Relaxed surfaces of WO3 (C2)

Miller indices refer to the conventional cell with roughly a = 20.4 Å, b = 7.6 Å, c = 10.2 Å, beta = 120.0°. A slab's termination, or an adsorbate's site, needn't be the most stable one. Unless it was free, the lattice is the bulk crystal's, which may come from another functional.

A (100) slab (72 O and 24 W atoms), relaxed in r2SCAN:
96
Lattice="7.6951 0 0 0 10.1645 0 0 0 32.2121" pbc="T T F"
O 2.105 2.723 7.364
O 5.79 7.45 7.353
O 2.02 5.081 8.836
O 5.871 5.084 8.819
W 1.849 3.109 8.989
O 7.691 3.18 8.99
W 5.68 7.058 8.991
O 3.838 6.949 9.15
O 0.14 6.987 9.052
O 3.994 3.217 9.231
W 5.765 3.359 9.485
W 1.865 6.809 9.487
O 5.902 1.418 9.748
O 1.971 1.416 9.789
O 2.033 8.742 9.762
O 5.838 8.75 9.783
O 3.906 0.035 10.989
W 5.673 0.073 11.027
O 0.061 10.132 11.032
W 1.829 10.097 11.036
O 1.855 3.808 11.108
O 5.931 6.359 11.101
O 5.909 3.728 11.17
O 1.788 6.441 11.176
O 3.858 5.136 12.341
O 5.818 1.277 12.443
O 1.999 1.288 12.461
W 1.784 4.836 12.548
W 5.624 5.331 12.512
O 2.001 8.891 12.453
O 5.799 8.876 12.457
O 0.012 5.029 12.702
O 5.669 3.715 13.74
O 2.094 6.446 13.74
O 2.119 3.637 13.831
O 5.682 6.531 13.833
W 1.773 1.692 14.249
O 0.027 1.975 14.198
O 0.025 8.161 14.193
O 3.876 1.729 14.317
W 5.627 1.999 14.285
W 1.791 8.144 14.272
O 3.873 8.48 14.323
W 5.641 8.501 14.257
O 5.964 0.042 14.71
O 1.796 10.128 14.712
O 1.957 2.268 16.128
O 5.856 2.27 16.087
O 1.957 7.9 16.084
O 5.856 7.898 16.126
O 1.796 0.04 17.5
O 5.964 10.125 17.502
O 3.873 1.688 17.889
W 1.791 2.024 17.94
W 5.627 8.168 17.927
O 3.876 8.439 17.895
W 5.641 1.667 17.955
O 0.025 2.006 18.019
O 0.027 8.192 18.014
W 1.773 8.476 17.963
O 5.682 3.636 18.379
O 2.119 6.531 18.381
O 2.094 3.722 18.472
O 5.669 6.453 18.472
O 0.012 5.138 19.51
W 5.624 4.836 19.7
W 1.784 5.332 19.664
O 2.001 1.277 19.759
O 5.799 1.292 19.755
O 1.999 8.88 19.751
O 5.818 8.891 19.769
O 3.858 5.031 19.871
O 1.788 3.727 21.037
O 5.909 6.44 21.042
O 5.931 3.809 21.111
O 1.855 6.359 21.105
O 0.061 0.035 21.18
W 1.829 0.071 21.176
O 3.906 10.133 21.223
W 5.673 10.094 21.185
O 2.033 1.425 22.45
O 5.838 1.418 22.429
O 1.971 8.751 22.423
O 5.902 8.75 22.464
W 1.865 3.359 22.725
W 5.765 6.809 22.727
O 3.994 6.95 22.981
O 3.838 3.218 23.062
W 5.68 3.11 23.221
O 0.14 3.181 23.16
O 7.691 6.988 23.223
W 1.849 7.059 23.223
O 2.02 5.087 23.376
O 5.871 5.084 23.393
O 2.105 7.445 24.848
O 5.79 2.717 24.859

A (100) slab (72 O and 24 W atoms), relaxed in r2SCAN with the first 44 atoms held:
96
Lattice="7.6951 0 0 0 10.1645 0 0 0 31.0031" pbc="T T F"
O 1.993 5.058 12.554
O 5.712 5.114 12.551
W 1.766 3.078 12.901
O 0.001 3.248 12.875
O 7.693 6.89 12.9
W 5.613 7.105 12.919
W 1.764 6.787 13.048
O 3.847 3.195 13.08
W 5.613 3.381 13.06
O 3.848 7.016 13.059
O 1.875 1.377 13.531
O 5.867 1.427 13.517
O 1.884 8.747 13.518
O 5.855 8.801 13.529
O 3.846 0.024 14.697
W 5.611 0.17 14.793
O 1.858 3.785 14.79
O 5.871 3.786 14.807
O 1.869 6.388 14.81
O 5.847 6.388 14.787
W 1.766 10.006 14.813
O 0.001 10.152 14.899
O 3.848 5.103 16.104
O 2.023 1.304 16.196
O 5.706 1.305 16.213
W 1.764 4.92 16.21
W 5.614 5.249 16.191
O 1.999 8.866 16.216
O 5.717 8.867 16.193
O 7.694 5.066 16.306
O 2.02 3.663 17.486
O 5.722 3.713 17.473
O 2.007 6.454 17.474
O 5.732 6.507 17.485
W 1.766 1.71 17.943
O -0.001 1.895 17.924
O 0 8.239 17.944
W 5.612 8.468 17.955
O 3.849 1.842 18.128
W 5.614 2.012 18.102
W 1.766 8.149 18.084
O 3.846 8.364 18.104
O 5.841 0.032 18.449
O 1.864 10.14 18.453
O 0.401 0.228 6.902
O 5.682 6.409 7.436
O 3.494 0.208 7.49
O 1.994 6.703 7.533
O 2.05 2.433 7.718
W 1.585 0.446 8.093
O 5.883 1.768 8.357
W 4.924 0.23 8.612
O 5.965 8.925 8.576
O 1.722 8.977 8.919
W 5.624 6.998 9.03
O 7.546 3.613 9.058
W 1.744 7.077 9.192
O 3.875 7.301 9.24
O 3.862 3.146 9.312
W 1.611 3.276 9.281
O 7.631 6.94 9.306
O 2.022 5 9.388
O 0.855 1.262 9.509
W 5.593 3.36 9.516
O 5.553 5.139 9.711
O 4.257 0.318 10.165
O 5.838 2.727 11.133
O 1.982 2.816 11.076
O 2.011 7.185 11.144
O 5.738 7.393 11.156
O 1.89 7.862 19.847
O 5.83 2.274 19.927
O 1.991 2.364 19.871
O 5.859 8.07 19.86
O 0.409 4.772 20.838
O 1.706 10.116 21.292
W 1.746 1.73 21.487
O 4.703 3.828 21.495
O 5.869 0.09 21.615
W 5.459 1.814 21.723
O 0.014 1.945 21.691
O 3.784 8.315 21.698
O 0.028 7.954 21.763
W 5.592 8.178 21.811
O 3.698 1.477 21.945
W 1.776 8.256 21.973
O 5.57 6.278 22.085
W 1.076 4.86 22.392
O 2.118 6.33 22.427
O 2.036 3.322 22.646
W 5.433 4.644 22.91
O 5.897 2.657 23.285
O 7.341 4.882 23.513
O 5.842 8.551 23.47
O 1.835 8.846 23.567
O 4.248 4.862 24.101

A (10-1) slab (108 O and 36 W atoms), relaxed in r2SCAN:
144
Lattice="7.6951 0 0 0 17.4684 0 0 0 32.3344" pbc="T T F"
O 5.843 2.285 7.272
O 1.957 15.179 7.27
O 1.982 0.008 8.794
O 5.825 17.458 8.797
W 5.626 1.883 8.898
W 1.776 15.583 8.9
O 3.789 1.857 9
O 7.638 15.623 9.039
O 0.097 1.877 9.145
O 3.943 15.576 9.104
W 1.838 1.77 9.525
W 5.673 15.695 9.525
O 5.838 6.427 9.596
O 2.016 11.039 9.595
O 5.754 3.672 9.667
O 1.904 13.792 9.667
O 2.041 3.605 9.813
O 5.89 13.863 9.813
W 5.612 5.196 10.733
W 1.766 12.267 10.731
O 0.094 5.098 10.924
O 3.774 5.204 10.874
O 7.621 12.24 10.853
O 3.943 12.389 10.942
O 5.746 1.408 11.067
O 1.959 16.056 11.066
O 1.887 1.322 11.209
O 5.67 16.142 11.21
W 1.825 4.893 11.323
W 5.682 12.571 11.323
O 5.761 3.726 12.338
O 1.87 13.739 12.338
O 5.783 6.365 12.375
O 1.936 11.1 12.372
O 1.853 3.616 12.51
O 1.967 6.287 12.473
O 5.813 11.176 12.472
O 5.746 13.847 12.51
W 5.572 2.009 12.72
W 1.724 15.461 12.714
O 7.626 15.634 12.898
O 7.673 1.786 13.005
O 3.779 1.891 12.952
O 3.826 15.613 13.059
W 1.739 1.667 13.252
W 5.589 15.791 13.257
O 5.721 0.064 13.512
O 1.923 17.398 13.511
O 1.925 8.722 13.84
O 5.861 8.742 13.843
W 5.631 6.956 14.081
W 1.781 10.516 14.081
O 3.862 6.953 14.233
O 0.004 6.838 14.298
O 3.852 10.539 14.273
O 0.015 10.6 14.255
W 1.78 6.821 14.473
W 5.623 10.636 14.471
O 5.814 2.447 14.717
O 1.885 15.018 14.718
O 5.73 5.12 14.829
O 1.974 12.345 14.827
O 1.885 2.331 14.909
O 2.002 5.061 14.868
O 5.76 12.403 14.867
O 5.812 15.133 14.908
W 5.6 3.704 15.967
W 1.754 13.749 15.967
O 5.763 7.317 16.142
O 1.916 10.147 16.142
O 3.834 3.653 16.151
O 7.683 3.776 16.181
O 1.916 7.318 16.193
O 5.763 10.147 16.192
O 7.683 13.688 16.153
O 3.834 13.811 16.183
W 1.754 3.715 16.367
W 5.6 13.76 16.367
O 5.812 2.331 17.427
O 1.885 15.134 17.426
O 1.974 5.12 17.507
O 5.76 5.062 17.468
O 5.73 12.345 17.505
O 2.002 12.403 17.467
O 1.885 2.447 17.617
O 5.814 15.018 17.618
W 5.623 6.829 17.863
W 1.78 10.643 17.861
O 0.004 10.627 18.037
O 0.015 6.865 18.08
O 3.852 6.925 18.062
O 3.862 10.512 18.101
W 1.781 6.948 18.253
W 5.631 10.509 18.253
O 1.925 8.742 18.494
O 5.861 8.723 18.491
O 1.923 0.066 18.823
O 5.721 17.4 18.822
W 5.589 1.673 19.078
W 1.739 15.798 19.082
O 3.826 1.851 19.275
O 7.673 15.679 19.329
O 7.626 1.831 19.436
O 3.779 15.574 19.383
W 1.724 2.004 19.62
W 5.572 15.456 19.615
O 5.746 3.617 19.824
O 1.853 13.849 19.824
O 5.813 6.288 19.862
O 1.967 11.178 19.861
O 1.87 3.726 19.996
O 1.936 6.364 19.962
O 5.783 11.1 19.959
O 5.761 13.739 19.997
W 5.682 4.894 21.011
W 1.825 12.572 21.011
O 5.67 1.323 21.124
O 1.887 16.143 21.125
O 1.959 1.409 21.269
O 5.746 16.057 21.267
O 3.943 5.076 21.393
O 0.094 12.367 21.41
O 7.621 5.224 21.481
O 3.774 12.26 21.461
W 1.766 5.197 21.604
W 5.612 12.269 21.601
O 5.89 3.602 22.521
O 2.041 13.859 22.521
O 1.904 3.673 22.667
O 2.016 6.425 22.74
O 5.838 11.038 22.739
O 5.754 13.793 22.667
W 5.673 1.77 22.81
W 1.838 15.695 22.81
O 3.943 1.889 23.231
O 0.097 15.588 23.19
O 7.638 1.842 23.295
O 3.789 15.608 23.334
W 1.776 1.882 23.434
W 5.626 15.581 23.436
O 5.825 0.006 23.537
O 1.982 17.457 23.54
O 1.957 2.285 25.064
O 5.843 15.18 25.063
